Relaxed structures: Ga(010) on TiN(001) (rock salt structure)

The metal film is strained to fit the substrate, and the learned potential PET-MAD placed it. DFT then relaxed the substrate's upper half and the film's two nearest planes, with the rest of the film rigid.

The strained film alone (48 Ga atoms), relaxed in r2SCAN+rVV10:
48
Lattice="8.9629 0 0 0 8.9629 0 0 0 29.2749" pbc="T T F"
Ga 0.403 6.688 14.045
Ga 4.85 6.774 14.113
Ga 2.604 8.244 14.1
Ga 7.115 8.188 14.123
Ga 2.609 3.686 15.382
Ga 0.375 2.33 15.526
Ga 7.101 3.642 15.567
Ga 4.837 2.376 15.753
Ga 2.596 6.331 16.025
Ga 7.12 6.312 16.021
Ga 0.365 8.584 16.026
Ga 4.829 8.621 16.035
Ga 7.101 1.047 16.18
Ga 2.576 1.069 16.194
Ga 0.397 4.923 16.222
Ga 4.841 4.965 16.202
Ga 2.606 2.227 18.506
Ga 7.088 2.227 18.506
Ga 0.366 3.706 18.506
Ga 4.847 3.706 18.506
Ga 2.606 6.709 18.506
Ga 7.088 6.709 18.506
Ga 0.366 8.187 18.506
Ga 4.847 8.187 18.506
Ga 0.366 1.465 19.93
Ga 4.847 1.465 19.93
Ga 2.606 4.468 19.93
Ga 7.088 4.468 19.93
Ga 0.366 5.947 19.93
Ga 4.847 5.947 19.93
Ga 2.606 8.95 19.93
Ga 7.088 8.95 19.93
Ga 0.366 2.227 22.287
Ga 4.847 2.227 22.287
Ga 2.606 3.706 22.287
Ga 7.088 3.706 22.287
Ga 0.366 6.709 22.287
Ga 4.847 6.709 22.287
Ga 2.606 8.187 22.287
Ga 7.088 8.187 22.287
Ga 2.606 1.465 23.712
Ga 7.088 1.465 23.712
Ga 0.366 4.468 23.712
Ga 4.847 4.468 23.712
Ga 2.606 5.947 23.712
Ga 7.088 5.947 23.712
Ga 0.366 8.95 23.712
Ga 4.847 8.95 23.712

The substrate's slab alone (36 N and 36 Ti atoms), relaxed in r2SCAN+rVV10:
72
Lattice="8.9629 0 0 0 8.9629 0 0 0 29.2749" pbc="T T F"
N 0 0 5.5
N 2.987 0 5.5
N 5.975 0 5.5
N 0 2.987 5.5
N 2.987 2.987 5.5
N 5.975 2.987 5.5
N 0 5.975 5.5
N 2.987 5.975 5.5
N 5.975 5.975 5.5
Ti 1.494 1.493 5.66
Ti 4.481 1.493 5.66
Ti 7.469 1.493 5.66
Ti 1.494 4.481 5.66
Ti 4.481 4.481 5.66
Ti 7.469 4.481 5.66
Ti 1.494 7.469 5.66
Ti 4.481 7.469 5.66
Ti 7.469 7.469 5.66
Ti 0 0 7.657
Ti 2.988 0 7.657
Ti 5.975 0 7.657
N 1.494 1.494 7.657
N 4.481 1.494 7.657
N 7.469 1.494 7.657
Ti 0 2.988 7.657
Ti 2.988 2.988 7.657
Ti 5.975 2.988 7.657
N 1.494 4.481 7.657
N 4.481 4.481 7.657
N 7.469 4.481 7.657
Ti 0 5.975 7.657
Ti 2.988 5.975 7.657
Ti 5.975 5.975 7.657
N 1.494 7.469 7.657
N 4.481 7.469 7.657
N 7.469 7.469 7.657
Ti 1.494 1.494 9.741
Ti 4.482 1.494 9.741
Ti 7.47 1.494 9.741
Ti 1.494 4.481 9.741
Ti 4.482 4.481 9.741
Ti 7.47 4.481 9.741
Ti 1.494 7.469 9.741
Ti 4.482 7.469 9.741
Ti 7.47 7.469 9.741
N 0.001 0 9.784
N 2.988 0 9.784
N 5.976 0 9.784
N 0.001 2.988 9.784
N 2.988 2.988 9.784
N 5.976 2.988 9.784
N 0.001 5.975 9.784
N 2.988 5.975 9.784
N 5.976 5.975 9.784
Ti 0.001 0 11.765
Ti 2.988 0 11.765
Ti 5.976 0 11.765
Ti 0.001 2.988 11.765
Ti 2.988 2.988 11.765
Ti 5.976 2.988 11.765
Ti 0.001 5.975 11.765
Ti 2.988 5.975 11.765
Ti 5.976 5.975 11.765
N 1.494 1.494 11.921
N 4.482 1.494 11.921
N 7.47 1.494 11.921
N 1.494 4.482 11.921
N 4.482 4.482 11.921
N 7.47 4.482 11.921
N 1.494 7.469 11.921
N 4.482 7.469 11.921
N 7.47 7.469 11.921

The strained film alone (48 Ga atoms), relaxed in r2SCAN+rVV10:
48
Lattice="8.9629 0 0 0 8.9629 0 0 0 29.2749" pbc="T T F"
Ga 0.383 2.105 14.003
Ga 4.864 2.105 14.003
Ga 2.624 3.45 14.029
Ga 7.106 3.45 14.029
Ga 0.383 6.587 14.003
Ga 4.864 6.587 14.003
Ga 2.624 7.932 14.029
Ga 7.106 7.932 14.029
Ga 2.625 1.222 15.515
Ga 7.107 1.222 15.515
Ga 0.386 4.34 15.512
Ga 4.867 4.34 15.512
Ga 2.625 5.703 15.515
Ga 7.107 5.703 15.515
Ga 0.386 8.822 15.512
Ga 4.867 8.822 15.512
Ga 2.632 2.04 17.918
Ga 7.113 2.04 17.918
Ga 0.391 3.519 17.918
Ga 4.872 3.519 17.918
Ga 2.632 6.521 17.918
Ga 7.113 6.521 17.918
Ga 0.391 8 17.918
Ga 4.872 8 17.918
Ga 0.391 1.278 19.343
Ga 4.872 1.278 19.343
Ga 2.632 4.281 19.343
Ga 7.113 4.281 19.343
Ga 0.391 5.759 19.343
Ga 4.872 5.759 19.343
Ga 2.632 8.762 19.343
Ga 7.113 8.762 19.343
Ga 0.391 2.04 21.7
Ga 4.872 2.04 21.7
Ga 2.632 3.519 21.7
Ga 7.113 3.519 21.7
Ga 0.391 6.521 21.7
Ga 4.872 6.521 21.7
Ga 2.632 8 21.7
Ga 7.113 8 21.7
Ga 2.632 1.278 23.125
Ga 7.113 1.278 23.125
Ga 0.391 4.281 23.125
Ga 4.872 4.281 23.125
Ga 2.632 5.759 23.125
Ga 7.113 5.759 23.125
Ga 0.391 8.762 23.125
Ga 4.872 8.762 23.125
